Relaxed structures from a DFT study of an adlayer of cod on Al-terminated θ-CuAl2(001)

They can include metastable forms and reference structures, such as a clean host or a free molecule. Learned potentials proposed many of the starting structures, and made any amorphous part.

A slab (Al64C40Cu24H60), relaxed in rev-vdW-DF2 with the first 48 atoms held:
188
Lattice="12.0884 0 0 0 12.0884 0 0 0 27.5" pbc="T T F"
Al 3.979 0.957 6
Al 10.023 0.957 6
Al 0.957 2.065 6
Al 7.001 2.065 6
Al 5.088 3.979 6
Al 11.132 3.979 6
Al 2.065 5.088 6
Al 8.11 5.088 6
Al 3.979 7.001 6
Al 10.023 7.001 6
Al 0.957 8.11 6
Al 7.001 8.11 6
Al 5.088 10.023 6
Al 11.132 10.023 6
Al 2.065 11.132 6
Al 8.11 11.132 6
Cu 0 0 7.218
Cu 6.044 0 7.218
Cu 3.022 3.022 7.218
Cu 9.066 3.022 7.218
Cu 0 6.044 7.218
Cu 6.044 6.044 7.218
Cu 3.022 9.066 7.218
Cu 9.066 9.066 7.218
Al 2.065 0.957 8.435
Al 8.11 0.957 8.435
Al 5.088 2.065 8.435
Al 11.132 2.065 8.435
Al 0.957 3.979 8.435
Al 7.001 3.979 8.435
Al 3.979 5.088 8.435
Al 10.023 5.088 8.435
Al 2.065 7.001 8.435
Al 8.11 7.001 8.435
Al 5.088 8.11 8.435
Al 11.132 8.11 8.435
Al 0.957 10.023 8.435
Al 7.001 10.023 8.435
Al 3.979 11.132 8.435
Al 10.023 11.132 8.435
Cu 0 0 9.653
Cu 6.044 0 9.653
Cu 3.022 3.022 9.653
Cu 9.066 3.022 9.653
Cu 0 6.044 9.653
Cu 6.044 6.044 9.653
Cu 3.022 9.066 9.653
Cu 9.066 9.066 9.653
Al 11.2 3.887 10.712
Al 2.095 11.188 10.712
Al 9.99 0.916 10.811
Al 4.014 1.018 10.834
Al 6.949 2.076 10.771
Al 2.123 5.084 10.762
Al 9.95 6.889 10.779
Al 4.01 7.019 10.777
Al 0.958 8.139 10.786
Al 8.082 11.103 10.796
Al 0.993 1.98 10.902
Al 5.038 4 10.899
Al 8.091 5.033 10.905
Al 6.971 8.115 10.922
Al 11.078 10.071 10.879
Al 5.079 10.024 10.97
Cu 9.046 2.93 12.095
Cu 0.076 6.006 12.068
Cu 9.058 9.005 12.108
Cu 2.982 9.104 12.113
Cu 5.934 0.028 12.196
Cu 11.993 0.016 12.157
Cu 3.03 2.99 12.18
Cu 6.055 6.029 12.181
Al 11.215 8.09 12.838
Al 8.169 0.76 13.025
Al 6.874 3.732 13.006
Al 0.863 3.804 12.975
Al 2.292 6.732 12.951
Al 0.92 10.049 13.028
Al 3.527 11.514 13.042
Al 10.377 4.703 13.173
Al 8.205 6.892 13.183
Al 7.136 10.125 13.246
Al 4.809 7.848 13.324
Al 10.847 1.867 13.465
Al 10.048 10.928 13.463
Al 4.874 1.956 13.618
Al 4.187 4.846 13.586
Al 1.492 1.152 13.856
C 11.908 9.062 14.689
H 11.265 8.132 14.757
H 1.813 8.207 14.925
C 9.968 5.205 15.042
C 8.937 6.348 15.049
H 4.331 9.635 15.007
C 5.112 8.847 15.076
C 6.473 9.559 15.102
C 10.958 10.182 15.142
H 9.467 7.27 15.35
H 9.48 4.285 15.416
H 12.082 4.853 15.423
C 11.119 1.829 15.487
C 4.408 4.139 15.503
H 7.254 8.865 15.459
H 11.576 11.03 15.456
H 5.844 11.588 15.457
C 4.726 2.632 15.568
H 7.031 5.452 15.552
C 1.037 8.667 15.571
H 9.486 0.392 15.688
C 0.424 1.231 15.707
H 11.207 2.903 15.717
H 11.574 6.503 15.679
H 1.789 10.709 15.679
C 11.252 5.462 15.841
H 7.548 11.297 15.797
H 0.357 0.148 15.884
H 2.276 4.253 15.911
H 5.308 4.675 15.854
C 6.539 10.86 15.916
H 3.853 2.081 15.96
C 7.783 6.112 16.025
H 3.662 7.554 15.96
H 9.294 9.071 15.998
H 9.075 2.037 16.116
H 5.285 6.921 16.089
H 6.357 1.315 16.171
C 9.878 1.28 16.217
H 6.761 3.023 16.199
H 7.274 7.066 16.224
C 4.702 7.851 16.185
H 3.162 5.707 16.327
H 0.772 7.876 16.293
C 1.689 9.814 16.334
C 10.057 9.803 16.316
C 5.952 2.305 16.433
C 3.225 4.608 16.357
H 2.732 9.534 16.54
H 9.492 10.687 16.644
H 1.257 2.919 16.743
H 2.273 1.476 16.776
C 1.229 1.828 16.862
H 8.537 4.447 17.201
H 11.131 8.189 17.238
C 11.211 5.15 17.35
C 8.146 5.464 17.379
C 6.211 10.807 17.434
H 10.818 4.128 17.456
C 10.79 9.191 17.528
C 1.067 10.211 17.637
H 5.115 10.83 17.552
C 10.01 0.879 17.705
H 0.163 5.104 17.715
C 4.732 8.257 17.68
H 10.737 0.056 17.77
C 3.259 4.145 17.836
H 4.129 9.168 17.827
H 3.12 3.057 17.858
H 7.196 5.338 17.916
H 6.591 11.734 17.89
H 9.035 0.471 18.031
C 5.702 2.296 17.969
C 6.773 9.618 18.145
C 11.928 9.972 18.129
H 4.802 1.681 18.157
C 10.433 6.087 18.226
C 9.102 6.229 18.235
H 4.217 7.458 18.239
C 6.104 8.462 18.246
C 0.787 1.498 18.318
H 10.041 9.009 18.314
H 1.744 10.792 18.274
H 0.565 0.425 18.368
H 6.541 1.76 18.444
H 2.391 4.587 18.356
C 10.43 1.991 18.609
C 5.572 3.637 18.643
C 4.515 4.46 18.583
H 7.783 9.698 18.561
H 6.566 7.611 18.753
C 11.714 2.278 18.861
H 11.018 6.7 18.919
H 8.67 6.968 18.919
H 1.66 1.669 18.971
H 9.645 2.632 19.028
H 4.566 5.413 19.12
H 11.729 10.387 19.123
H 6.431 3.947 19.244
H 11.947 3.148 19.484

A slab (Al64C40Cu24H60), relaxed in rev-vdW-DF2 with the first 48 atoms held:
188
Lattice="12.0884 0 0 0 12.0884 0 0 0 27.5" pbc="T T F"
Al 3.979 0.957 6
Al 10.023 0.957 6
Al 0.957 2.065 6
Al 7.001 2.065 6
Al 5.088 3.979 6
Al 11.132 3.979 6
Al 2.065 5.088 6
Al 8.11 5.088 6
Al 3.979 7.001 6
Al 10.023 7.001 6
Al 0.957 8.11 6
Al 7.001 8.11 6
Al 5.088 10.023 6
Al 11.132 10.023 6
Al 2.065 11.132 6
Al 8.11 11.132 6
Cu 0 0 7.218
Cu 6.044 0 7.218
Cu 3.022 3.022 7.218
Cu 9.066 3.022 7.218
Cu 0 6.044 7.218
Cu 6.044 6.044 7.218
Cu 3.022 9.066 7.218
Cu 9.066 9.066 7.218
Al 2.065 0.957 8.435
Al 8.11 0.957 8.435
Al 5.088 2.065 8.435
Al 11.132 2.065 8.435
Al 0.957 3.979 8.435
Al 7.001 3.979 8.435
Al 3.979 5.088 8.435
Al 10.023 5.088 8.435
Al 2.065 7.001 8.435
Al 8.11 7.001 8.435
Al 5.088 8.11 8.435
Al 11.132 8.11 8.435
Al 0.957 10.023 8.435
Al 7.001 10.023 8.435
Al 3.979 11.132 8.435
Al 10.023 11.132 8.435
Cu 0 0 9.653
Cu 6.044 0 9.653
Cu 3.022 3.022 9.653
Cu 9.066 3.022 9.653
Cu 0 6.044 9.653
Cu 6.044 6.044 9.653
Cu 3.022 9.066 9.653
Cu 9.066 9.066 9.653
Al 3.946 0.956 10.802
Al 10.03 0.997 10.826
Al 6.955 2.095 10.792
Al 5.139 3.959 10.824
Al 2.073 5.053 10.823
Al 8.14 5.105 10.776
Al 3.971 7.016 10.777
Al 10.072 6.978 10.782
Al 8.126 11.127 10.775
Al 2.012 11.153 10.826
Al 0.982 2.106 10.905
Al 11.129 3.93 10.88
Al 0.918 8.111 10.851
Al 7.012 8.172 10.895
Al 5.074 10.002 10.882
Al 11.201 10.019 10.875
Cu 3.085 3.038 12.113
Cu 9 3.044 12.078
Cu 6.118 6.112 12.069
Cu 9.171 9.05 12.127
Cu 2.926 9.142 12.141
Cu 6.004 12.029 12.092
Cu 12.055 0.17 12.188
Cu 0.068 5.878 12.154
Al 8.058 0.904 12.978
Al 4.055 5.21 12.98
Al 8.413 6.851 12.971
Al 2.153 6.992 13.035
Al 9.979 11.198 13.033
Al 3.772 11.37 13.019
Al 4.979 8.127 13.118
Al 5.105 1.976 13.177
Al 11.147 7.871 13.2
Al 7.314 4.352 13.342
Al 7.312 10.253 13.291
Al 10.257 4.844 13.439
Al 1.179 10.471 13.418
Al 1.892 1.249 13.501
Al 10.641 1.818 13.542
Al 1.471 4.325 13.616
C 5.678 2.578 15.05
H 6.425 7.568 14.974
C 5.749 8.448 14.96
H 8.963 2.541 15.108
C 6.581 3.83 15.15
C 11.773 8.413 15.054
C 6.649 9.688 15.099
H 3.006 3.643 15.246
H 5.216 5.537 15.203
C 0.426 9.768 15.172
C 1.696 1.974 15.405
C 10.038 2.63 15.36
H 4.663 2.86 15.375
C 10.413 4.117 15.361
H 6.034 10.553 15.403
H 10.737 10.987 15.387
C 1.924 3.497 15.452
H 0.075 6.308 15.53
H 10.757 8.554 15.479
H 5.699 0.476 15.637
H 11.472 4.194 15.642
H 8.708 5.476 15.563
H 3.778 7.75 15.628
H 3.223 0.411 15.738
H 0.66 1.756 15.706
H 7.474 3.538 15.725
H 1.462 7.367 15.735
H 8.548 8.811 15.68
H 1.359 9.59 15.742
H 7.25 1.284 15.779
C 6.164 1.43 15.949
C 5.943 5.019 15.87
C 0.364 7.313 15.882
C 11.679 10.782 15.945
H 0.103 11.754 16.002
C 9.611 5.193 16.137
H 6.716 5.776 16.094
H 10.225 6.108 16.109
C 4.671 8.241 16.065
C 7.794 9.505 16.103
H 3.942 10.292 16.056
H 9.991 0.698 16.253
C 2.696 1.206 16.306
H 8.311 10.473 16.256
C 10.272 1.718 16.57
H 3.486 1.913 16.574
H 2.074 5.261 16.652
H 11.335 1.68 16.85
H 4.356 3.982 16.826
C 1.643 4.249 16.764
H 5.035 7.53 16.825
C 4.188 9.496 16.793
H 0.563 4.392 16.921
C 5.166 4.648 17.143
H 6.959 7.927 17.327
H 3.216 9.266 17.267
H 10.459 9.558 17.264
H 1.654 11.688 17.296
C 0.051 7.386 17.4
C 11.243 10.326 17.373
C 5.915 1.509 17.487
H 8.454 2.376 17.541
H 8.2 4.353 17.515
H 4.676 5.553 17.54
H 11.04 7.452 17.505
C 7.353 8.945 17.475
C 2.175 0.525 17.579
C 9.1 4.979 17.578
H 4.846 1.308 17.662
C 9.453 2.032 17.847
H 6.427 0.629 17.907
H 8.754 5.964 17.94
H 0.342 6.428 17.859
C 5.074 10.072 17.863
H 10.771 11.188 17.875
H 3.202 3.26 17.992
H 3.056 0.167 18.149
C 2.189 3.657 18.103
H 8.245 8.833 18.113
C 5.961 3.996 18.229
C 0.688 8.503 18.181
C 0.269 9.777 18.212
C 6.358 9.831 18.175
C 6.296 2.7 18.337
H 9.302 1.089 18.402
C 1.298 1.308 18.512
H 4.56 10.803 18.499
C 10.011 4.363 18.59
C 1.311 2.626 18.741
C 10.109 3.036 18.742
H 2.282 4.505 18.803
H 1.542 8.227 18.81
H 0.798 10.474 18.868
H 6.33 4.663 19.016
H 6.758 10.395 19.025
H 0.578 0.711 19.086
H 6.891 2.441 19.219
H 10.581 5.025 19.251
H 10.747 2.634 19.532
H 0.602 3.016 19.473

A slab (Al64C48Cu24H72), relaxed in rev-vdW-DF2 with the first 48 atoms held:
208
Lattice="12.0884 0 0 0 12.0884 0 0 0 27.5" pbc="T T F"
Al 3.979 0.957 6
Al 10.023 0.957 6
Al 0.957 2.065 6
Al 7.001 2.065 6
Al 5.088 3.979 6
Al 11.132 3.979 6
Al 2.065 5.088 6
Al 8.11 5.088 6
Al 3.979 7.001 6
Al 10.023 7.001 6
Al 0.957 8.11 6
Al 7.001 8.11 6
Al 5.088 10.023 6
Al 11.132 10.023 6
Al 2.065 11.132 6
Al 8.11 11.132 6
Cu 0 0 7.218
Cu 6.044 0 7.218
Cu 3.022 3.022 7.218
Cu 9.066 3.022 7.218
Cu 0 6.044 7.218
Cu 6.044 6.044 7.218
Cu 3.022 9.066 7.218
Cu 9.066 9.066 7.218
Al 2.065 0.957 8.435
Al 8.11 0.957 8.435
Al 5.088 2.065 8.435
Al 11.132 2.065 8.435
Al 0.957 3.979 8.435
Al 7.001 3.979 8.435
Al 3.979 5.088 8.435
Al 10.023 5.088 8.435
Al 2.065 7.001 8.435
Al 8.11 7.001 8.435
Al 5.088 8.11 8.435
Al 11.132 8.11 8.435
Al 0.957 10.023 8.435
Al 7.001 10.023 8.435
Al 3.979 11.132 8.435
Al 10.023 11.132 8.435
Cu 0 0 9.653
Cu 6.044 0 9.653
Cu 3.022 3.022 9.653
Cu 9.066 3.022 9.653
Cu 0 6.044 9.653
Cu 6.044 6.044 9.653
Cu 3.022 9.066 9.653
Cu 9.066 9.066 9.653
Al 0.888 2.192 10.623
Al 11.155 9.947 10.692
Al 5.105 9.961 10.688
Al 6.995 2.087 10.787
Al 11.056 4.059 10.807
Al 7.016 8.018 10.844
Al 2.155 11.192 10.783
Al 9.99 0.89 10.853
Al 4.058 1.091 10.931
Al 5.098 4.03 10.934
Al 2.069 5.14 10.924
Al 4 6.997 10.889
Al 9.981 6.968 10.895
Al 0.986 8.021 10.882
Al 8.119 11.102 10.925
Al 8.069 5.054 10.957
Cu 0.064 0.029 12.03
Cu 6.016 0.003 12.073
Cu 9.106 2.929 12.069
Cu 3.029 9.046 12.146
Cu 3.094 3.19 12.189
Cu 12.045 6.041 12.186
Cu 8.965 8.981 12.206
Cu 6.005 6.017 12.282
Al 2.002 1.162 12.905
Al 11.44 2.223 12.908
Al 0.768 9.896 12.857
Al 6.607 9.854 12.912
Al 3.936 11.157 13.019
Al 10.287 10.937 13.132
Al 7.833 1.139 13.27
Al 7.141 3.94 13.375
Al 10.887 7.956 13.425
Al 5.059 1.963 13.539
Al 10.354 4.643 13.462
Al 1.175 4.238 13.564
Al 1.809 7.284 13.578
Al 4.704 7.819 13.652
Al 3.905 5.073 13.793
Al 7.51 7.451 13.801
H 1.641 10.891 14.833
C 9.81 11.699 14.92
C 3.579 11.851 14.925
C 8.451 0.317 15.007
H 7.413 10.532 15.024
C 4.127 1.148 15.229
C 8.042 4.331 15.176
H 3.236 1.794 15.285
H 9.806 3.083 15.304
C 9.548 4.162 15.289
H 7.839 5.404 15.294
C 0.888 8.039 15.317
H 0.97 9.141 15.285
H 4.302 11.09 15.273
H 1.625 0.439 15.449
C 11.493 7.717 15.353
H 9.665 10.7 15.361
H 11.885 12.06 15.415
H 1.233 2.207 15.483
C 1.815 4.303 15.542
H 11.361 6.648 15.536
C 2.193 11.584 15.509
H 10.86 1.388 15.573
H 6.905 2.557 15.571
H 3.762 3.385 15.628
C 5.388 7.81 15.643
C 10.89 0.296 15.749
H 8.569 1.196 15.665
C 3.348 4.394 15.711
C 7.477 11.442 15.662
H 6.453 11.826 15.693
C 6.905 7.751 15.789
H 9.574 8.524 15.909
H 7.276 8.785 15.881
H 3.84 9.29 15.912
H 1.339 5.198 15.964
H 4.958 6.868 16
C 7.147 3.496 16.102
H 2.315 6.631 16.108
H 10.941 9.604 16.148
C 1.113 3.082 16.15
H 0.027 3.258 16.159
H 6.171 3.998 16.194
H 11.316 5.001 16.179
H 5.458 9.851 16.248
C 10.615 8.563 16.285
H 5.976 1.266 16.354
C 10.256 4.874 16.45
C 4.782 8.997 16.4
H 9.845 5.888 16.523
C 1.788 7.523 16.452
C 4.903 1.287 16.554
H 2.583 8.253 16.602
H 5.032 5.158 16.802
H 7.317 5.877 16.807
H 2.508 10.019 16.93
H 8.755 10.23 16.918
C 1.98 10.977 16.911
H 4.731 2.293 16.956
C 3.955 5.027 16.985
C 7.428 6.95 16.985
H 0.922 10.686 16.962
H 3.577 6.042 17.132
H 8.508 7.117 17.069
C 7.935 10.949 17.061
H 4.828 11.331 17.213
C 10.823 0.012 17.276
H 8.576 2.464 17.294
H 2.623 2.29 17.429
H 10.962 11.016 17.406
C 1.585 2.626 17.535
C 7.65 3.025 17.475
H 7.117 10.377 17.508
C 4.707 0.234 17.667
H 11.711 0.473 17.732
H 0.33 6.507 17.696
H 1.012 1.725 17.791
H 6.923 2.287 17.848
H 10.444 3.168 17.788
C 1.186 7.19 17.829
C 10.535 8.294 17.82
C 10.286 4.259 17.873
C 4.501 8.843 17.932
H 10.476 7.207 17.996
C 8.392 11.995 18.024
C 9.626 0.427 18.087
H 4.205 7.799 18.129
H 9.579 8.709 18.177
H 3.634 9.459 18.201
C 2.3 11.743 18.161
H 4.252 3.307 18.318
H 5.56 0.354 18.356
C 3.874 4.34 18.379
H 11.185 4.659 18.363
H 1.943 6.613 18.38
H 5.792 6.671 18.36
C 6.8 7.116 18.395
C 3.456 0.245 18.486
C 7.896 4.027 18.545
C 0.794 8.375 18.646
C 11.645 8.879 18.643
H 7.646 0.296 18.725
C 1.504 3.585 18.675
C 9.103 4.566 18.741
H 9.806 1.197 18.845
C 5.629 9.236 18.838
H 1.48 11.814 18.884
H 4.595 4.876 19.02
C 6.703 8.463 19.019
C 2.537 4.342 19.061
H 7.397 6.47 19.051
H 0.574 3.628 19.245
H 7.056 4.305 19.189
H 1.572 8.851 19.253
H 11.413 9.754 19.259
H 5.561 10.209 19.334
H 3.5 0.785 19.439
H 9.252 5.298 19.542
H 7.524 8.807 19.657
H 2.417 4.998 19.93

A slab (Al64C48Cu24H72), relaxed in rev-vdW-DF2 with the first 48 atoms held:
208
Lattice="12.0884 0 0 0 12.0884 0 0 0 27.5" pbc="T T F"
Al 3.979 0.957 6
Al 10.023 0.957 6
Al 0.957 2.065 6
Al 7.001 2.065 6
Al 5.088 3.979 6
Al 11.132 3.979 6
Al 2.065 5.088 6
Al 8.11 5.088 6
Al 3.979 7.001 6
Al 10.023 7.001 6
Al 0.957 8.11 6
Al 7.001 8.11 6
Al 5.088 10.023 6
Al 11.132 10.023 6
Al 2.065 11.132 6
Al 8.11 11.132 6
Cu 0 0 7.218
Cu 6.044 0 7.218
Cu 3.022 3.022 7.218
Cu 9.066 3.022 7.218
Cu 0 6.044 7.218
Cu 6.044 6.044 7.218
Cu 3.022 9.066 7.218
Cu 9.066 9.066 7.218
Al 2.065 0.957 8.435
Al 8.11 0.957 8.435
Al 5.088 2.065 8.435
Al 11.132 2.065 8.435
Al 0.957 3.979 8.435
Al 7.001 3.979 8.435
Al 3.979 5.088 8.435
Al 10.023 5.088 8.435
Al 2.065 7.001 8.435
Al 8.11 7.001 8.435
Al 5.088 8.11 8.435
Al 11.132 8.11 8.435
Al 0.957 10.023 8.435
Al 7.001 10.023 8.435
Al 3.979 11.132 8.435
Al 10.023 11.132 8.435
Cu 0 0 9.653
Cu 6.044 0 9.653
Cu 3.022 3.022 9.653
Cu 9.066 3.022 9.653
Cu 0 6.044 9.653
Cu 6.044 6.044 9.653
Cu 3.022 9.066 9.653
Cu 9.066 9.066 9.653
Al 3.957 6.99 10.738
Al 9.986 6.99 10.701
Al 5.142 3.959 10.778
Al 11.185 3.96 10.785
Al 2.087 5.087 10.791
Al 8.122 5.094 10.772
Al 5.101 10.047 10.804
Al 11.123 10.049 10.845
Al 4.006 0.927 10.947
Al 10.045 0.95 10.854
Al 0.98 2.046 10.86
Al 7.028 2.055 10.871
Al 0.947 8.146 10.88
Al 7.008 8.164 10.884
Al 2.058 11.141 10.942
Al 8.106 11.142 10.885
Cu 3.043 3.008 12.102
Cu 9.067 3.054 12.099
Cu 0.124 6.035 12.099
Cu 6.161 6.088 12.086
Cu 2.996 9.097 12.085
Cu 9.014 9.147 12.132
Cu 6.126 0.015 12.218
Cu 0.007 12.059 12.212
Al 4.021 5.218 12.919
Al 10.019 5.308 12.909
Al 11.287 2.301 13.009
Al 11.051 8.027 12.965
Al 5.068 8.114 12.967
Al 8.361 0.819 13.082
Al 5.292 2.352 13.059
Al 2.105 0.946 13.186
Al 2.2 7.084 13.32
Al 1.474 4.386 13.433
Al 7.524 4.492 13.414
Al 1.003 9.783 13.419
Al 4.348 10.803 13.368
Al 8.185 7.199 13.456
Al 7.032 9.911 13.546
Al 10.472 10.688 13.542
C 11.572 3.068 14.904
C 9.047 0.431 14.999
C 5.609 3.181 14.953
C 2.664 0.438 15.093
H 9.837 1.192 15.07
H 9.407 2.949 15.079
H 3.458 2.97 15.13
H 5.957 5.278 15.132
C 0.542 4.141 15.197
C 6.57 4.354 15.166
C 3.678 11.376 15.184
H 6.932 0.567 15.343
H 11.909 2.115 15.339
H 0.005 5.104 15.301
C 1.802 7.465 15.265
C 1.06 8.783 15.327
H 3.221 1.336 15.382
H 6.044 2.281 15.404
H 10.074 4.52 15.429
H 1.074 6.656 15.446
C 7.791 7.676 15.393
H 11.336 7.671 15.365
H 5.254 7.9 15.434
C 9.762 11.222 15.36
H 4.059 4.544 15.532
C 7.054 9.012 15.482
H 9.036 10.418 15.535
H 3.152 10.457 15.498
H 0.704 11.761 15.506
C 10.258 3.438 15.577
C 4.287 3.469 15.647
H 7.044 6.885 15.582
H 11.094 9.342 15.787
C 7.853 0.861 15.872
H 7.838 1.958 15.888
C 11.79 8.515 15.929
H 1.617 9.51 15.937
H 5.733 11.234 15.909
C 1.453 0.303 16.013
H 3.646 6.527 15.958
H 4.988 9.537 15.974
H 0.98 1.287 16.115
H 9.603 6.702 16.122
C 5.691 8.709 16.056
H 4.969 0.691 16.158
H 2.013 3.001 16.19
H 8.236 3.642 16.242
H 3.5 8.261 16.235
H 7.583 9.701 16.156
C 4.782 11.698 16.204
C 2.94 7.325 16.259
C 1.438 3.903 16.405
C 7.447 4.361 16.411
H 2.169 4.723 16.445
H 7.963 5.326 16.436
C 8.92 7.525 16.408
H 9.514 8.441 16.367
H 11.582 10.844 16.493
C 10.651 11.399 16.605
H 10.953 0.367 16.655
C 10.243 3.124 17.096
C 4.278 3.103 17.154
C 7.62 0.34 17.316
H 5.052 2.34 17.322
H 10.93 2.286 17.281
H 7.583 11.326 17.277
H 3.34 2.607 17.415
H 9.264 2.742 17.397
H 11.979 6.971 17.427
C 11.82 8.06 17.423
H 1.991 10.787 17.364
C 1.626 11.822 17.44
H 5.922 7.089 17.468
C 5.701 8.168 17.52
H 6.601 0.669 17.565
H 1.774 6.253 17.739
C 2.525 7.057 17.729
H 3.93 10.353 17.68
C 4.508 11.292 17.681
C 0.897 3.673 17.848
C 6.949 4.008 17.838
H 9.238 10.278 17.824
H 0.577 2.621 17.923
H 6.77 2.92 17.858
H 7.814 6.432 17.923
C 8.519 7.275 17.89
H 10.828 8.23 17.851
H 4.685 8.254 17.919
H 0.62 11.758 17.879
C 10.605 4.284 17.963
C 10.065 10.987 17.985
C 4.51 4.25 18.081
H 5.47 11.06 18.15
C 11.868 4.543 18.317
H 9.796 4.932 18.305
H 3.404 6.675 18.264
C 0.744 8.704 18.315
C 2.497 0.479 18.397
C 5.737 4.687 18.384
H 9.419 6.939 18.426
C 3.803 0.225 18.518
C 8.501 0.753 18.452
H 1.758 3.767 18.528
H 7.802 4.181 18.515
H 3.635 4.731 18.52
C 1.994 8.251 18.456
C 6.64 8.805 18.496
H 10.827 10.442 18.556
C 7.91 8.412 18.653
C 9.594 0.064 18.794
H 0.445 9.587 18.885
H 2.033 1.244 19.028
H 8.203 1.624 19.043
H 0.005 5.395 18.965
H 5.866 5.526 19.074
H 2.676 8.778 19.134
H 6.258 9.601 19.139
H 4.402 0.799 19.233
H 8.524 8.901 19.415
H 10.2 0.387 19.647

A slab (Al64C48Cu24H72), relaxed in rev-vdW-DF2 with the first 48 atoms held:
208
Lattice="12.0884 0 0 0 12.0884 0 0 0 27.5" pbc="T T F"
Al 3.979 0.957 6
Al 10.023 0.957 6
Al 0.957 2.065 6
Al 7.001 2.065 6
Al 5.088 3.979 6
Al 11.132 3.979 6
Al 2.065 5.088 6
Al 8.11 5.088 6
Al 3.979 7.001 6
Al 10.023 7.001 6
Al 0.957 8.11 6
Al 7.001 8.11 6
Al 5.088 10.023 6
Al 11.132 10.023 6
Al 2.065 11.132 6
Al 8.11 11.132 6
Cu 0 0 7.218
Cu 6.044 0 7.218
Cu 3.022 3.022 7.218
Cu 9.066 3.022 7.218
Cu 0 6.044 7.218
Cu 6.044 6.044 7.218
Cu 3.022 9.066 7.218
Cu 9.066 9.066 7.218
Al 2.065 0.957 8.435
Al 8.11 0.957 8.435
Al 5.088 2.065 8.435
Al 11.132 2.065 8.435
Al 0.957 3.979 8.435
Al 7.001 3.979 8.435
Al 3.979 5.088 8.435
Al 10.023 5.088 8.435
Al 2.065 7.001 8.435
Al 8.11 7.001 8.435
Al 5.088 8.11 8.435
Al 11.132 8.11 8.435
Al 0.957 10.023 8.435
Al 7.001 10.023 8.435
Al 3.979 11.132 8.435
Al 10.023 11.132 8.435
Cu 0 0 9.653
Cu 6.044 0 9.653
Cu 3.022 3.022 9.653
Cu 9.066 3.022 9.653
Cu 0 6.044 9.653
Cu 6.044 6.044 9.653
Cu 3.022 9.066 9.653
Cu 9.066 9.066 9.653
Al 3.953 6.984 10.737
Al 9.98 6.982 10.693
Al 10.041 0.948 10.849
Al 5.141 3.956 10.777
Al 11.184 3.957 10.787
Al 2.083 5.08 10.796
Al 8.117 5.09 10.773
Al 5.101 10.045 10.801
Al 11.121 10.045 10.845
Al 0.979 2.042 10.861
Al 7.029 2.054 10.87
Al 0.942 8.14 10.877
Al 7.005 8.162 10.884
Al 2.055 11.138 10.949
Al 8.105 11.14 10.884
Al 4.004 0.92 10.952
Cu 3.043 2.995 12.104
Cu 9.064 3.053 12.101
Cu 0.119 6.023 12.101
Cu 6.155 6.088 12.085
Cu 2.99 9.089 12.083
Cu 9.007 9.142 12.133
Cu 6.128 0.014 12.218
Cu -0.001 12.05 12.21
Al 4.022 5.204 12.92
Al 10.01 5.31 12.91
Al 11.28 2.288 13.007
Al 11.035 8.011 12.961
Al 5.06 8.115 12.963
Al 8.367 0.814 13.083
Al 5.295 2.348 13.055
Al 2.078 0.955 13.204
Al 2.199 7.067 13.301
Al 1.47 4.366 13.437
Al 7.516 4.494 13.412
Al 0.988 9.762 13.402
Al 4.325 10.82 13.35
Al 8.172 7.202 13.462
Al 7.016 9.917 13.536
Al 10.463 10.68 13.542
C 11.568 3.044 14.903
C 5.616 3.173 14.948
C 9.05 0.417 15.003
C 2.611 0.421 15.112
H 9.85 1.168 15.082
H 3.472 2.924 15.13
H 9.403 2.938 15.075
H 5.944 5.273 15.132
C 0.548 4.103 15.206
C 6.564 4.355 15.165
C 1.786 7.424 15.246
C 3.653 11.38 15.173
H 6.935 0.567 15.336
H 11.896 2.086 15.335
H 0.018 5.067 15.331
H 11.308 7.621 15.335
C 1.036 8.735 15.308
H 3.138 1.322 15.445
H 6.063 2.276 15.393
H 10.078 4.506 15.424
H 1.063 6.608 15.417
C 7.761 7.682 15.395
H 5.22 7.905 15.411
C 9.744 11.196 15.36
H 4.046 4.51 15.527
C 7.02 9.017 15.475
H 3.147 10.448 15.483
H 9.006 10.398 15.515
H 0.69 11.637 15.498
C 4.292 3.439 15.645
C 10.255 3.422 15.574
H 7.014 6.89 15.579
H 11.069 9.291 15.77
C 7.856 0.858 15.868
H 7.848 1.955 15.879
H 3.637 6.501 15.938
C 11.764 8.462 15.905
H 1.588 9.467 15.916
H 5.712 11.243 15.886
C 1.4 0.216 16.015
C 5.652 8.713 16.038
H 4.951 9.541 15.951
H 4.951 0.703 16.128
H 0.871 1.171 16.12
H 9.566 6.712 16.141
H 2 2.92 16.182
H 8.234 3.647 16.234
C 2.922 7.29 16.242
H 3.47 8.233 16.223
H 7.542 9.709 16.152
C 4.763 11.71 16.183
C 1.444 3.833 16.407
C 7.446 4.366 16.406
H 7.961 5.331 16.427
C 8.88 7.533 16.421
H 9.474 8.45 16.388
H 2.189 4.638 16.455
H 11.54 10.776 16.513
C 10.619 11.346 16.618
H 10.938 0.308 16.68
C 10.235 3.111 17.093
C 4.292 3.078 17.153
C 7.609 0.347 17.313
H 5.077 2.325 17.32
H 10.904 2.259 17.279
H 7.548 11.334 17.276
H 3.361 2.571 17.416
H 9.247 2.751 17.395
H 11.968 6.903 17.386
H 5.871 7.09 17.449
C 11.795 7.99 17.395
H 2.006 10.718 17.359
C 1.601 11.737 17.439
C 5.65 8.169 17.501
H 6.596 0.698 17.558
H 1.765 6.197 17.713
C 2.507 7.009 17.709
H 3.949 10.356 17.67
C 4.5 11.312 17.664
C 0.898 3.603 17.848
C 6.953 4.016 17.836
H 10.8 8.142 17.822
H 9.166 10.254 17.818
H 0.554 2.558 17.916
H 6.788 2.926 17.863
H 7.758 6.435 17.919
C 8.463 7.277 17.899
H 4.63 8.256 17.89
H 0.602 11.631 17.884
C 10.62 4.265 17.959
C 10.012 10.937 17.989
C 4.511 4.228 18.077
H 5.467 11.11 18.134
H 3.388 6.635 18.244
C 11.887 4.496 18.317
H 9.825 4.934 18.295
C 0.708 8.636 18.297
C 2.448 0.427 18.39
C 5.733 4.682 18.379
H 9.356 6.937 18.444
C 1.961 8.194 18.442
C 3.764 0.224 18.499
C 8.495 0.74 18.453
H 1.76 3.675 18.53
H 7.804 4.204 18.512
H 3.63 4.699 18.517
C 6.577 8.803 18.489
H 10.753 10.365 18.561
C 7.844 8.41 18.66
C 9.567 0.023 18.802
H 0.396 9.513 18.871
H 1.961 1.174 19.024
H 8.215 1.618 19.043
H 0.041 5.345 18.964
H 5.851 5.524 19.068
H 2.635 8.723 19.126
H 6.185 9.597 19.13
H 4.346 0.82 19.21
H 8.448 8.895 19.433
H 10.177 0.328 19.659
